Relaxed structures from a DFT study of an adlayer of atomic C on Mo(111)

They can include metastable forms and reference structures, such as a clean host or a free molecule. Learned potentials proposed many of the starting structures, and made any amorphous part.

A slab (CMo84), relaxed in rev-vdW-DF2 with the first 42 atoms held:
85
Lattice="11.7814 0 0 -5.8907 10.203 0 0 0 25" pbc="T T F"
Mo 9.257 0.486 6
Mo 1.683 1.943 6
Mo 5.891 3.401 6
Mo -1.683 4.859 6
Mo 2.525 6.316 6
Mo 6.732 7.774 6
Mo -0.841 9.231 6
Mo 6.732 0.972 6.909
Mo -0.841 2.429 6.909
Mo 3.366 3.887 6.909
Mo 7.574 5.344 6.909
Mo 0 6.802 6.909
Mo 4.208 8.26 6.909
Mo -3.366 9.717 6.909
Mo 0 0 7.818
Mo 4.208 1.458 7.818
Mo 8.415 2.915 7.818
Mo 0.842 4.373 7.818
Mo 5.049 5.83 7.818
Mo -2.525 7.288 7.818
Mo 1.683 8.745 7.818
Mo 9.257 0.486 8.727
Mo 1.683 1.943 8.727
Mo 5.891 3.401 8.727
Mo -1.683 4.859 8.727
Mo 2.525 6.316 8.727
Mo 6.732 7.774 8.727
Mo -0.841 9.231 8.727
Mo 6.732 0.972 9.636
Mo -0.841 2.429 9.636
Mo 3.366 3.887 9.636
Mo 7.574 5.344 9.636
Mo 0 6.802 9.636
Mo 4.208 8.26 9.636
Mo -3.366 9.717 9.636
Mo 0 0 10.545
Mo 4.208 1.458 10.545
Mo 8.415 2.915 10.545
Mo 0.842 4.373 10.545
Mo 5.049 5.83 10.545
Mo -2.525 7.288 10.545
Mo 1.683 8.745 10.545
Mo 9.273 0.484 11.467
Mo 1.678 1.942 11.467
Mo 5.9 3.402 11.454
Mo -1.686 4.866 11.473
Mo 2.512 6.319 11.462
Mo 6.735 7.777 11.46
Mo -0.844 9.227 11.464
Mo 6.742 0.964 12.394
Mo -0.845 2.422 12.412
Mo 3.355 3.883 12.388
Mo 7.577 5.342 12.395
Mo -0.012 6.795 12.411
Mo 4.201 8.251 12.394
Mo -3.361 9.72 12.368
Mo 4.232 1.488 13.267
Mo 8.424 2.915 13.291
Mo 0.819 4.376 13.298
Mo 5.026 5.809 13.27
Mo -2.553 7.307 13.321
Mo 1.687 8.744 13.29
Mo -5.87 10.179 13.319
Mo 9.279 0.482 14.292
Mo 1.635 1.965 14.28
Mo 5.896 3.4 14.255
Mo -1.691 4.869 14.309
Mo 2.489 6.309 14.278
Mo 6.69 7.732 14.285
Mo -0.808 9.197 14.267
Mo 6.746 0.963 15.007
Mo -0.856 2.413 15.049
Mo 3.352 3.89 15.007
Mo 7.555 5.298 15.022
Mo 4.16 8.229 15.022
Mo -3.218 9.89 14.981
Mo -0.025 6.794 15.053
Mo 5.007 5.786 15.732
Mo 4.272 1.533 15.76
Mo 8.424 2.909 15.753
Mo 0.824 4.383 15.752
Mo -2.707 7.347 15.829
Mo 1.689 8.761 15.754
Mo 5.962 10.028 15.835
C -4.384 8.555 16.108

A slab (C4Mo84), relaxed in rev-vdW-DF2 with the first 42 atoms held:
88
Lattice="11.7814 0 0 -5.8907 10.203 0 0 0 25" pbc="T T F"
Mo 9.257 0.486 6
Mo 1.683 1.943 6
Mo 5.891 3.401 6
Mo -1.683 4.859 6
Mo 2.525 6.316 6
Mo 6.732 7.774 6
Mo -0.841 9.231 6
Mo 6.732 0.972 6.909
Mo -0.841 2.429 6.909
Mo 3.366 3.887 6.909
Mo 7.574 5.344 6.909
Mo 0 6.802 6.909
Mo 4.208 8.26 6.909
Mo -3.366 9.717 6.909
Mo 0 0 7.818
Mo 4.208 1.458 7.818
Mo 8.415 2.915 7.818
Mo 0.842 4.373 7.818
Mo 5.049 5.83 7.818
Mo -2.525 7.288 7.818
Mo 1.683 8.745 7.818
Mo 9.257 0.486 8.727
Mo 1.683 1.943 8.727
Mo 5.891 3.401 8.727
Mo -1.683 4.859 8.727
Mo 2.525 6.316 8.727
Mo 6.732 7.774 8.727
Mo -0.841 9.231 8.727
Mo 6.732 0.972 9.636
Mo -0.841 2.429 9.636
Mo 3.366 3.887 9.636
Mo 7.574 5.344 9.636
Mo 0 6.802 9.636
Mo 4.208 8.26 9.636
Mo -3.366 9.717 9.636
Mo 0 0 10.545
Mo 4.208 1.458 10.545
Mo 8.415 2.915 10.545
Mo 0.842 4.373 10.545
Mo 5.049 5.83 10.545
Mo -2.525 7.288 10.545
Mo 1.683 8.745 10.545
Mo 5.891 3.394 11.436
Mo -1.677 4.884 11.441
Mo 9.269 0.476 11.459
Mo 1.692 1.931 11.478
Mo 2.515 6.326 11.476
Mo 6.719 7.773 11.459
Mo -0.839 9.232 11.472
Mo 6.752 0.959 12.35
Mo -0.832 2.425 12.386
Mo 3.342 3.874 12.378
Mo 7.562 5.351 12.357
Mo -0.006 6.824 12.414
Mo 4.201 8.245 12.379
Mo -3.362 9.714 12.376
Mo 8.461 2.959 13.248
Mo 4.249 1.469 13.305
Mo 0.788 4.385 13.281
Mo 5.026 5.743 13.298
Mo -2.561 7.31 13.323
Mo 1.7 8.769 13.343
Mo -5.875 10.176 13.323
Mo 5.893 3.395 14.196
Mo -1.685 4.914 14.211
Mo 6.685 7.743 14.246
Mo 9.328 0.47 14.266
Mo 1.641 1.912 14.283
Mo 2.454 6.327 14.281
Mo -0.83 9.187 14.33
Mo 6.903 1.129 14.945
Mo -0.85 2.461 15.013
Mo 3.134 3.904 14.995
Mo 7.601 5.314 14.981
Mo 4.234 7.99 15.016
Mo -3.257 9.872 15.015
Mo -0.043 6.769 15.069
Mo 8.525 3.007 15.758
Mo 0.722 4.397 15.798
Mo 4.493 1.455 15.919
Mo 5.118 5.525 15.878
Mo -2.812 7.33 15.858
Mo 1.688 8.991 15.921
Mo 5.774 10.011 15.911
C 4.868 3.511 16.11
C -4.454 8.598 16.129
C 3.72 9.666 16.134
C -0.115 10.009 16.183

A slab (C4Mo84), relaxed in rev-vdW-DF2 with the first 42 atoms held:
88
Lattice="11.7814 0 0 -5.8907 10.203 0 0 0 25" pbc="T T F"
Mo 9.257 0.486 6
Mo 1.683 1.943 6
Mo 5.891 3.401 6
Mo -1.683 4.859 6
Mo 2.525 6.316 6
Mo 6.732 7.774 6
Mo -0.841 9.231 6
Mo 6.732 0.972 6.909
Mo -0.841 2.429 6.909
Mo 3.366 3.887 6.909
Mo 7.574 5.344 6.909
Mo 0 6.802 6.909
Mo 4.208 8.26 6.909
Mo -3.366 9.717 6.909
Mo 0 0 7.818
Mo 4.208 1.458 7.818
Mo 8.415 2.915 7.818
Mo 0.842 4.373 7.818
Mo 5.049 5.83 7.818
Mo -2.525 7.288 7.818
Mo 1.683 8.745 7.818
Mo 9.257 0.486 8.727
Mo 1.683 1.943 8.727
Mo 5.891 3.401 8.727
Mo -1.683 4.859 8.727
Mo 2.525 6.316 8.727
Mo 6.732 7.774 8.727
Mo -0.841 9.231 8.727
Mo 6.732 0.972 9.636
Mo -0.841 2.429 9.636
Mo 3.366 3.887 9.636
Mo 7.574 5.344 9.636
Mo 0 6.802 9.636
Mo 4.208 8.26 9.636
Mo -3.366 9.717 9.636
Mo 0 0 10.545
Mo 4.208 1.458 10.545
Mo 8.415 2.915 10.545
Mo 0.842 4.373 10.545
Mo 5.049 5.83 10.545
Mo -2.525 7.288 10.545
Mo 1.683 8.745 10.545
Mo 9.276 0.48 11.44
Mo 1.681 1.947 11.469
Mo 5.897 3.401 11.453
Mo -1.701 4.871 11.46
Mo 2.516 6.313 11.459
Mo 6.736 7.769 11.479
Mo -0.862 9.244 11.455
Mo 6.738 0.964 12.357
Mo -0.831 2.422 12.357
Mo 3.353 3.878 12.376
Mo 7.559 5.34 12.399
Mo -0.016 6.809 12.362
Mo 4.224 8.231 12.387
Mo -3.368 9.709 12.393
Mo 4.228 1.507 13.32
Mo 8.453 2.865 13.312
Mo 0.77 4.437 13.303
Mo 5.023 5.781 13.305
Mo -2.541 7.304 13.332
Mo 1.685 8.753 13.25
Mo -5.868 10.189 13.327
Mo 9.288 0.416 14.188
Mo 2.53 6.313 14.234
Mo -0.86 9.251 14.236
Mo 1.674 1.914 14.264
Mo 5.928 3.394 14.262
Mo -1.782 4.876 14.275
Mo 6.715 7.739 14.369
Mo 6.749 0.925 14.978
Mo -0.72 2.511 14.983
Mo 3.123 3.91 14.987
Mo 7.54 5.273 15.035
Mo 0.092 6.988 14.996
Mo 4.158 8.184 15.009
Mo -3.206 9.885 15.072
Mo 5.059 5.645 15.844
Mo 1.72 8.799 15.777
Mo 5.808 10.098 15.848
Mo 4.401 1.661 15.89
Mo 8.539 2.582 15.861
Mo 0.538 4.53 15.87
Mo -2.616 7.23 15.853
C 9.957 1.126 16.128
C 4.86 3.641 16.131
C -4.367 8.6 16.107
C -1.14 5.745 16.151

A slab (C4Mo84), relaxed in rev-vdW-DF2 with the first 42 atoms held:
88
Lattice="11.7814 0 0 -5.8907 10.203 0 0 0 25" pbc="T T F"
Mo 9.257 0.486 6
Mo 1.683 1.943 6
Mo 5.891 3.401 6
Mo -1.683 4.859 6
Mo 2.525 6.316 6
Mo 6.732 7.774 6
Mo -0.841 9.231 6
Mo 6.732 0.972 6.909
Mo -0.841 2.429 6.909
Mo 3.366 3.887 6.909
Mo 7.574 5.344 6.909
Mo 0 6.802 6.909
Mo 4.208 8.26 6.909
Mo -3.366 9.717 6.909
Mo 0 0 7.818
Mo 4.208 1.458 7.818
Mo 8.415 2.915 7.818
Mo 0.842 4.373 7.818
Mo 5.049 5.83 7.818
Mo -2.525 7.288 7.818
Mo 1.683 8.745 7.818
Mo 9.257 0.486 8.727
Mo 1.683 1.943 8.727
Mo 5.891 3.401 8.727
Mo -1.683 4.859 8.727
Mo 2.525 6.316 8.727
Mo 6.732 7.774 8.727
Mo -0.841 9.231 8.727
Mo 6.732 0.972 9.636
Mo -0.841 2.429 9.636
Mo 3.366 3.887 9.636
Mo 7.574 5.344 9.636
Mo 0 6.802 9.636
Mo 4.208 8.26 9.636
Mo -3.366 9.717 9.636
Mo 0 0 10.545
Mo 4.208 1.458 10.545
Mo 8.415 2.915 10.545
Mo 0.842 4.373 10.545
Mo 5.049 5.83 10.545
Mo -2.525 7.288 10.545
Mo 1.683 8.745 10.545
Mo -1.696 4.857 11.432
Mo 2.542 6.333 11.445
Mo 9.258 0.485 11.463
Mo 1.688 1.93 11.459
Mo 5.897 3.388 11.477
Mo 6.732 7.777 11.485
Mo -0.859 9.241 11.476
Mo -0.829 2.417 12.339
Mo 6.743 0.965 12.414
Mo 3.368 3.877 12.351
Mo 7.556 5.331 12.365
Mo -0.003 6.829 12.359
Mo 4.225 8.272 12.419
Mo -3.366 9.707 12.396
Mo 0.836 4.434 13.221
Mo 0.004 0.009 13.34
Mo 4.206 1.453 13.341
Mo 8.447 2.897 13.31
Mo 5.01 5.799 13.319
Mo -2.543 7.229 13.323
Mo 1.679 8.757 13.286
Mo 1.704 1.899 14.234
Mo -1.685 4.865 14.156
Mo 2.552 6.382 14.208
Mo 9.272 0.458 14.297
Mo 5.93 3.308 14.332
Mo 6.687 7.802 14.314
Mo -0.853 9.262 14.281
Mo -0.703 2.593 14.935
Mo 3.147 3.964 14.949
Mo 7.41 5.365 14.98
Mo 0.04 6.838 14.969
Mo 6.757 0.914 15.075
Mo 4.19 8.244 15.077
Mo -3.286 9.486 15.059
Mo 0.801 4.495 15.764
Mo 1.649 8.74 15.775
Mo -0.017 0.239 15.923
Mo 4.064 1.638 15.921
Mo 8.669 2.906 15.894
Mo 5.015 5.589 15.868
Mo -2.406 6.99 15.889
C 2.029 0.928 16.12
C -2.663 4.943 16.114
C 9.949 1.241 16.159
C 4.824 3.523 16.175

A slab (C4Mo84), relaxed in rev-vdW-DF2 with the first 42 atoms held:
88
Lattice="11.7814 0 0 -5.8907 10.203 0 0 0 25" pbc="T T F"
Mo 9.257 0.486 6
Mo 1.683 1.943 6
Mo 5.891 3.401 6
Mo -1.683 4.859 6
Mo 2.525 6.316 6
Mo 6.732 7.774 6
Mo -0.841 9.231 6
Mo 6.732 0.972 6.909
Mo -0.841 2.429 6.909
Mo 3.366 3.887 6.909
Mo 7.574 5.344 6.909
Mo 0 6.802 6.909
Mo 4.208 8.26 6.909
Mo -3.366 9.717 6.909
Mo 0 0 7.818
Mo 4.208 1.458 7.818
Mo 8.415 2.915 7.818
Mo 0.842 4.373 7.818
Mo 5.049 5.83 7.818
Mo -2.525 7.288 7.818
Mo 1.683 8.745 7.818
Mo 9.257 0.486 8.727
Mo 1.683 1.943 8.727
Mo 5.891 3.401 8.727
Mo -1.683 4.859 8.727
Mo 2.525 6.316 8.727
Mo 6.732 7.774 8.727
Mo -0.841 9.231 8.727
Mo 6.732 0.972 9.636
Mo -0.841 2.429 9.636
Mo 3.366 3.887 9.636
Mo 7.574 5.344 9.636
Mo 0 6.802 9.636
Mo 4.208 8.26 9.636
Mo -3.366 9.717 9.636
Mo 0 0 10.545
Mo 4.208 1.458 10.545
Mo 8.415 2.915 10.545
Mo 0.842 4.373 10.545
Mo 5.049 5.83 10.545
Mo -2.525 7.288 10.545
Mo 1.683 8.745 10.545
Mo 1.694 1.934 11.444
Mo -1.704 4.857 11.433
Mo 2.529 6.332 11.448
Mo 9.256 0.486 11.468
Mo 5.89 3.394 11.472
Mo 6.731 7.774 11.477
Mo -0.835 9.242 11.478
Mo 6.741 0.971 12.427
Mo -0.842 2.412 12.358
Mo 3.367 3.884 12.351
Mo 7.55 5.331 12.368
Mo -0.004 6.814 12.369
Mo 4.22 8.272 12.393
Mo -3.342 9.701 12.382
Mo 0.796 4.377 13.23
Mo 0.055 0.025 13.301
Mo 4.21 1.464 13.335
Mo 8.42 2.919 13.31
Mo 4.988 5.82 13.308
Mo -2.522 7.228 13.306
Mo 1.709 8.757 13.322
Mo 1.693 1.919 14.213
Mo -1.694 4.84 14.194
Mo 2.51 6.358 14.235
Mo 9.239 0.492 14.287
Mo 5.902 3.334 14.323
Mo 6.74 7.788 14.274
Mo -0.784 9.269 14.3
Mo 3.129 3.923 14.948
Mo -0.842 2.42 14.979
Mo 7.353 5.379 14.991
Mo 0.005 6.809 14.979
Mo 4.384 8.455 15.039
Mo -3.238 9.509 15.015
Mo 6.774 0.947 15.11
Mo 0.722 4.383 15.738
Mo 8.565 3.028 15.848
Mo 0.203 0.233 15.889
Mo 4.113 1.635 15.925
Mo 4.805 5.674 15.904
Mo -2.418 7.038 15.866
Mo 1.752 8.561 15.859
C 2.131 0.966 16.136
C -2.728 5.005 16.111
C 3.24 7.118 16.104
C 4.843 3.57 16.172

A slab (C7Mo84), relaxed in rev-vdW-DF2 with the first 42 atoms held:
91
Lattice="11.7814 0 0 -5.8907 10.203 0 0 0 25" pbc="T T F"
Mo 9.257 0.486 6
Mo 1.683 1.943 6
Mo 5.891 3.401 6
Mo -1.683 4.859 6
Mo 2.525 6.316 6
Mo 6.732 7.774 6
Mo -0.841 9.231 6
Mo 6.732 0.972 6.909
Mo -0.841 2.429 6.909
Mo 3.366 3.887 6.909
Mo 7.574 5.344 6.909
Mo 0 6.802 6.909
Mo 4.208 8.26 6.909
Mo -3.366 9.717 6.909
Mo 0 0 7.818
Mo 4.208 1.458 7.818
Mo 8.415 2.915 7.818
Mo 0.842 4.373 7.818
Mo 5.049 5.83 7.818
Mo -2.525 7.288 7.818
Mo 1.683 8.745 7.818
Mo 9.257 0.486 8.727
Mo 1.683 1.943 8.727
Mo 5.891 3.401 8.727
Mo -1.683 4.859 8.727
Mo 2.525 6.316 8.727
Mo 6.732 7.774 8.727
Mo -0.841 9.231 8.727
Mo 6.732 0.972 9.636
Mo -0.841 2.429 9.636
Mo 3.366 3.887 9.636
Mo 7.574 5.344 9.636
Mo 0 6.802 9.636
Mo 4.208 8.26 9.636
Mo -3.366 9.717 9.636
Mo 0 0 10.545
Mo 4.208 1.458 10.545
Mo 8.415 2.915 10.545
Mo 0.842 4.373 10.545
Mo 5.049 5.83 10.545
Mo -2.525 7.288 10.545
Mo 1.683 8.745 10.545
Mo 5.9 3.394 11.441
Mo 2.509 6.309 11.419
Mo 9.269 0.499 11.461
Mo 1.69 1.948 11.465
Mo -1.684 4.87 11.471
Mo 6.724 7.767 11.48
Mo -0.862 9.229 11.466
Mo 6.763 0.959 12.341
Mo -0.833 2.438 12.387
Mo 3.383 3.871 12.368
Mo 7.573 5.337 12.406
Mo -0.024 6.803 12.353
Mo 4.22 8.278 12.379
Mo -3.367 9.695 12.399
Mo 1.663 8.74 13.25
Mo 0.004 0.003 13.311
Mo 8.467 2.914 13.321
Mo 4.978 5.806 13.266
Mo -2.608 7.272 13.345
Mo 4.273 1.43 13.359
Mo 0.859 4.43 13.374
Mo 5.975 3.334 14.127
Mo 2.513 6.381 14.067
Mo 1.661 1.868 14.153
Mo -0.833 9.174 14.232
Mo 9.287 0.481 14.285
Mo -1.773 4.892 14.277
Mo 6.68 7.73 14.361
Mo 6.807 0.878 14.961
Mo 3.335 3.739 15.046
Mo -0.107 6.871 14.987
Mo 4.192 8.332 15.037
Mo -0.593 2.637 15.063
Mo -3.18 9.859 15.083
Mo 7.206 5.271 15.155
C 3.338 1.615 15.443
C 1.232 3.572 15.425
Mo 8.642 2.844 15.93
Mo 4.688 5.825 15.873
Mo -2.736 7.08 15.935
Mo 1.626 8.576 15.855
Mo 5.825 10.134 15.852
C 10.011 1.307 16.133
C -2.777 4.948 16.122
C -4.31 8.54 16.111
C 5.404 3.896 16.158
Mo 1.535 5.445 16.212
C 2.961 7.01 16.238
Mo 5.07 1.944 16.321

A slab (C7Mo84), relaxed in rev-vdW-DF2 with the first 42 atoms held:
91
Lattice="11.7814 0 0 -5.8907 10.203 0 0 0 25" pbc="T T F"
Mo 9.257 0.486 6
Mo 1.683 1.943 6
Mo 5.891 3.401 6
Mo -1.683 4.859 6
Mo 2.525 6.316 6
Mo 6.732 7.774 6
Mo -0.841 9.231 6
Mo 6.732 0.972 6.909
Mo -0.841 2.429 6.909
Mo 3.366 3.887 6.909
Mo 7.574 5.344 6.909
Mo 0 6.802 6.909
Mo 4.208 8.26 6.909
Mo -3.366 9.717 6.909
Mo 0 0 7.818
Mo 4.208 1.458 7.818
Mo 8.415 2.915 7.818
Mo 0.842 4.373 7.818
Mo 5.049 5.83 7.818
Mo -2.525 7.288 7.818
Mo 1.683 8.745 7.818
Mo 9.257 0.486 8.727
Mo 1.683 1.943 8.727
Mo 5.891 3.401 8.727
Mo -1.683 4.859 8.727
Mo 2.525 6.316 8.727
Mo 6.732 7.774 8.727
Mo -0.841 9.231 8.727
Mo 6.732 0.972 9.636
Mo -0.841 2.429 9.636
Mo 3.366 3.887 9.636
Mo 7.574 5.344 9.636
Mo 0 6.802 9.636
Mo 4.208 8.26 9.636
Mo -3.366 9.717 9.636
Mo 0 0 10.545
Mo 4.208 1.458 10.545
Mo 8.415 2.915 10.545
Mo 0.842 4.373 10.545
Mo 5.049 5.83 10.545
Mo -2.525 7.288 10.545
Mo 1.683 8.745 10.545
Mo 2.514 6.315 11.433
Mo 9.275 0.485 11.45
Mo 1.691 1.955 11.457
Mo 5.904 3.392 11.457
Mo -1.681 4.875 11.475
Mo 6.722 7.764 11.469
Mo -0.857 9.232 11.481
Mo 6.757 0.959 12.314
Mo -0.846 2.44 12.382
Mo 3.364 3.879 12.376
Mo 7.56 5.338 12.402
Mo -0.03 6.82 12.373
Mo 4.218 8.25 12.373
Mo -3.365 9.694 12.379
Mo 8.486 2.92 13.315
Mo 5.005 5.782 13.3
Mo -2.613 7.293 13.346
Mo 1.667 8.742 13.266
Mo 5.894 10.181 13.29
Mo 4.307 1.46 13.368
Mo 0.836 4.45 13.383
Mo 1.608 1.886 14.108
Mo 2.53 6.371 14.102
Mo 9.336 0.407 14.247
Mo 5.971 3.401 14.177
Mo -1.804 4.91 14.256
Mo 6.662 7.683 14.326
Mo -0.835 9.174 14.328
Mo 6.928 0.964 14.897
Mo -0.142 6.809 15.008
Mo -3.246 9.864 15.016
Mo -0.65 2.676 15.064
Mo 3.299 3.696 15.063
Mo 7.494 5.271 15.132
Mo 4.212 8.268 15.061
C 3.252 1.599 15.374
C 1.199 3.56 15.426
Mo 5.846 10.133 15.829
Mo 8.546 2.7 15.878
Mo 4.812 5.707 15.884
Mo -2.843 7.271 15.923
Mo 1.568 8.579 15.902
C 10.027 1.279 16.105
C -4.41 8.584 16.138
C 5.239 3.694 16.21
Mo 1.549 5.427 16.225
C 3.039 6.918 16.247
Mo 4.988 1.631 16.266
C 0.081 9.917 16.311

A slab (C7Mo84), relaxed in rev-vdW-DF2 with the first 42 atoms held:
91
Lattice="11.7814 0 0 -5.8907 10.203 0 0 0 25" pbc="T T F"
Mo 9.257 0.486 6
Mo 1.683 1.943 6
Mo 5.891 3.401 6
Mo -1.683 4.859 6
Mo 2.525 6.316 6
Mo 6.732 7.774 6
Mo -0.841 9.231 6
Mo 6.732 0.972 6.909
Mo -0.841 2.429 6.909
Mo 3.366 3.887 6.909
Mo 7.574 5.344 6.909
Mo 0 6.802 6.909
Mo 4.208 8.26 6.909
Mo -3.366 9.717 6.909
Mo 0 0 7.818
Mo 4.208 1.458 7.818
Mo 8.415 2.915 7.818
Mo 0.842 4.373 7.818
Mo 5.049 5.83 7.818
Mo -2.525 7.288 7.818
Mo 1.683 8.745 7.818
Mo 9.257 0.486 8.727
Mo 1.683 1.943 8.727
Mo 5.891 3.401 8.727
Mo -1.683 4.859 8.727
Mo 2.525 6.316 8.727
Mo 6.732 7.774 8.727
Mo -0.841 9.231 8.727
Mo 6.732 0.972 9.636
Mo -0.841 2.429 9.636
Mo 3.366 3.887 9.636
Mo 7.574 5.344 9.636
Mo 0 6.802 9.636
Mo 4.208 8.26 9.636
Mo -3.366 9.717 9.636
Mo 0 0 10.545
Mo 4.208 1.458 10.545
Mo 8.415 2.915 10.545
Mo 0.842 4.373 10.545
Mo 5.049 5.83 10.545
Mo -2.525 7.288 10.545
Mo 1.683 8.745 10.545
Mo 2.505 6.313 11.427
Mo 9.271 0.493 11.463
Mo 1.685 1.951 11.461
Mo 5.894 3.387 11.469
Mo -1.677 4.87 11.464
Mo 6.724 7.756 11.465
Mo -0.851 9.242 11.481
Mo 6.763 0.972 12.35
Mo -0.852 2.428 12.387
Mo 3.355 3.872 12.375
Mo 7.57 5.333 12.38
Mo -0.015 6.832 12.36
Mo 4.217 8.249 12.372
Mo -3.354 9.686 12.377
Mo 8.482 2.959 13.323
Mo 4.972 5.782 13.282
Mo -2.577 7.274 13.322
Mo 1.681 8.767 13.274
Mo 5.898 10.158 13.292
Mo 4.263 1.467 13.365
Mo 0.821 4.418 13.372
Mo 1.558 1.872 14.116
Mo 2.523 6.374 14.09
Mo 5.92 3.363 14.217
Mo 9.342 0.414 14.259
Mo -1.685 4.896 14.268
Mo 6.683 7.709 14.274
Mo -0.792 9.242 14.356
Mo 7.029 1.037 14.955
Mo -0.797 2.432 15.05
Mo 7.329 5.31 15.026
Mo -0.107 6.842 14.987
Mo -3.2 9.823 15.002
Mo 3.209 3.679 15.081
Mo 4.228 8.294 15.072
C 3.171 1.58 15.393
C 1.036 3.537 15.411
Mo 8.662 3.069 15.885
Mo 4.742 5.687 15.88
Mo -2.742 7.124 15.932
Mo 1.592 8.589 15.899
Mo 5.991 9.948 15.874
C -4.319 8.51 16.136
Mo 4.923 1.617 16.235
C 5.072 3.67 16.228
C -2.713 5.075 16.174
Mo 1.507 5.413 16.209
C 3.014 6.927 16.242
C 0.11 9.969 16.277

A slab (C7Mo84), relaxed in rev-vdW-DF2 with the first 42 atoms held:
91
Lattice="11.7814 0 0 -5.8907 10.203 0 0 0 25" pbc="T T F"
Mo 9.257 0.486 6
Mo 1.683 1.943 6
Mo 5.891 3.401 6
Mo -1.683 4.859 6
Mo 2.525 6.316 6
Mo 6.732 7.774 6
Mo -0.841 9.231 6
Mo 6.732 0.972 6.909
Mo -0.841 2.429 6.909
Mo 3.366 3.887 6.909
Mo 7.574 5.344 6.909
Mo 0 6.802 6.909
Mo 4.208 8.26 6.909
Mo -3.366 9.717 6.909
Mo 0 0 7.818
Mo 4.208 1.458 7.818
Mo 8.415 2.915 7.818
Mo 0.842 4.373 7.818
Mo 5.049 5.83 7.818
Mo -2.525 7.288 7.818
Mo 1.683 8.745 7.818
Mo 9.257 0.486 8.727
Mo 1.683 1.943 8.727
Mo 5.891 3.401 8.727
Mo -1.683 4.859 8.727
Mo 2.525 6.316 8.727
Mo 6.732 7.774 8.727
Mo -0.841 9.231 8.727
Mo 6.732 0.972 9.636
Mo -0.841 2.429 9.636
Mo 3.366 3.887 9.636
Mo 7.574 5.344 9.636
Mo 0 6.802 9.636
Mo 4.208 8.26 9.636
Mo -3.366 9.717 9.636
Mo 0 0 10.545
Mo 4.208 1.458 10.545
Mo 8.415 2.915 10.545
Mo 0.842 4.373 10.545
Mo 5.049 5.83 10.545
Mo -2.525 7.288 10.545
Mo 1.683 8.745 10.545
Mo 2.507 6.318 11.426
Mo 9.267 0.49 11.469
Mo 1.688 1.943 11.472
Mo 5.916 3.392 11.456
Mo -1.681 4.865 11.464
Mo 6.715 7.774 11.476
Mo -0.858 9.234 11.46
Mo 3.37 3.881 12.323
Mo -0.024 6.807 12.348
Mo 6.757 0.961 12.367
Mo -0.825 2.419 12.386
Mo 7.56 5.337 12.372
Mo 4.212 8.267 12.386
Mo -3.365 9.675 12.378
Mo 4.274 1.462 13.303
Mo 8.492 2.931 13.323
Mo 4.983 5.792 13.284
Mo -2.607 7.27 13.333
Mo 1.651 8.759 13.287
Mo -5.883 10.2 13.331
Mo 0.815 4.411 13.366
Mo 2.508 6.378 14.083
Mo 1.742 1.803 14.211
Mo 5.905 3.358 14.225
Mo -1.742 4.894 14.247
Mo 9.3 0.419 14.314
Mo 6.663 7.743 14.332
Mo -0.852 9.207 14.26
Mo 3.208 3.825 14.921
Mo 6.936 1.045 15.013
Mo -0.594 2.574 15.024
Mo 7.32 5.302 15.009
Mo -0.128 6.822 14.977
Mo -3.213 9.802 15.049
Mo 4.191 8.245 15.082
C 1.212 3.497 15.456
Mo 8.755 2.908 15.928
Mo 4.734 5.607 15.907
Mo 1.504 8.596 15.882
Mo 5.816 10.102 15.885
Mo 4.572 1.431 15.95
Mo -2.781 7.074 15.951
C 4.895 3.503 16.133
C -4.369 8.545 16.132
C 10.046 1.255 16.164
C -2.741 5.002 16.165
Mo 1.489 5.427 16.229
C 2.982 6.902 16.234
C -0.097 9.932 16.188

A slab (C9Mo84), relaxed in rev-vdW-DF2 with the first 42 atoms held:
93
Lattice="11.7814 0 0 -5.8907 10.203 0 0 0 25" pbc="T T F"
Mo 9.257 0.486 6
Mo 1.683 1.943 6
Mo 5.891 3.401 6
Mo -1.683 4.859 6
Mo 2.525 6.316 6
Mo 6.732 7.774 6
Mo -0.841 9.231 6
Mo 6.732 0.972 6.909
Mo -0.841 2.429 6.909
Mo 3.366 3.887 6.909
Mo 7.574 5.344 6.909
Mo 0 6.802 6.909
Mo 4.208 8.26 6.909
Mo -3.366 9.717 6.909
Mo 0 0 7.818
Mo 4.208 1.458 7.818
Mo 8.415 2.915 7.818
Mo 0.842 4.373 7.818
Mo 5.049 5.83 7.818
Mo -2.525 7.288 7.818
Mo 1.683 8.745 7.818
Mo 9.257 0.486 8.727
Mo 1.683 1.943 8.727
Mo 5.891 3.401 8.727
Mo -1.683 4.859 8.727
Mo 2.525 6.316 8.727
Mo 6.732 7.774 8.727
Mo -0.841 9.231 8.727
Mo 6.732 0.972 9.636
Mo -0.841 2.429 9.636
Mo 3.366 3.887 9.636
Mo 7.574 5.344 9.636
Mo 0 6.802 9.636
Mo 4.208 8.26 9.636
Mo -3.366 9.717 9.636
Mo 0 0 10.545
Mo 4.208 1.458 10.545
Mo 8.415 2.915 10.545
Mo 0.842 4.373 10.545
Mo 5.049 5.83 10.545
Mo -2.525 7.288 10.545
Mo 1.683 8.745 10.545
Mo -1.689 4.847 11.45
Mo 2.543 6.315 11.437
Mo 9.265 0.493 11.472
Mo 1.696 1.944 11.479
Mo 5.914 3.401 11.487
Mo 6.728 7.771 11.504
Mo -0.865 9.247 11.455
Mo -0.004 6.822 12.222
Mo 3.382 3.882 12.334
Mo 6.75 0.975 12.373
Mo -0.818 2.41 12.384
Mo 7.547 5.323 12.399
Mo 4.195 8.28 12.386
Mo -3.381 9.68 12.417
Mo -0.002 0.023 13.344
Mo 4.245 1.472 13.309
Mo 8.468 2.907 13.33
Mo 0.839 4.428 13.336
Mo 5.018 5.795 13.345
Mo 1.672 8.795 13.278
Mo -2.561 7.212 13.389
Mo -1.728 4.837 14.129
Mo 2.536 6.424 14.112
Mo -0.823 9.268 14.163
Mo 9.264 0.433 14.316
Mo 1.763 1.81 14.269
Mo 5.915 3.348 14.298
Mo 6.526 7.793 14.272
Mo -0.05 6.783 14.769
Mo 3.162 3.866 14.93
Mo 6.857 1.045 15.048
Mo -0.605 2.63 15.037
Mo 7.519 5.391 15.098
Mo 4.144 8.277 15.143
Mo -3.223 9.34 15.101
C 1.158 3.618 15.445
C -3.63 7.344 15.514
Mo 0.046 0.221 15.893
Mo 4.837 5.527 15.934
Mo 4.21 1.419 15.953
Mo 8.703 2.764 15.966
C 2.181 0.802 16.103
Mo 1.234 8.524 16.057
C 10.02 1.216 16.186
C 4.835 3.451 16.157
C -2.584 4.747 16.247
C -0.291 10.001 16.153
C 3.049 6.875 16.254
Mo 1.511 5.545 16.437
Mo -1.959 6.58 16.375
C 0.103 6.923 16.895
